Relaxed crystal structures

CsPrSe2 (R-3m), relaxed in r2SCAN+rVV10:
{"group": "R-3m", "cell": {"a": 4.39, "c": 25.057}, "sites": [["Cs", "3a", 0, 0, 0], ["Pr", "3b", 0, 0, 0.5], ["Se", "6c", 0, 0, 0.2312]]}

KScSe4 (P4/nbm), relaxed in r2SCAN+rVV10:
{"group": "P4/nbm", "origin": 2, "cell": {"a": 6.065, "c": 8.052}, "sites": [["K", "2a", 0.25, 0.25, 0], ["Sc", "2b", 0.25, 0.25, 0.5], ["Se", "8m", 0.1098, 0.8902, 0.2993]]}

RbLaSe4 (P4/nbm), relaxed in r2SCAN+rVV10:
{"group": "P4/nbm", "origin": 2, "cell": {"a": 6.443, "c": 8.642}, "sites": [["Rb", "2a", 0.25, 0.25, 0], ["La", "2b", 0.25, 0.25, 0.5], ["Se", "8m", 0.1185, 0.8815, 0.2891]]}
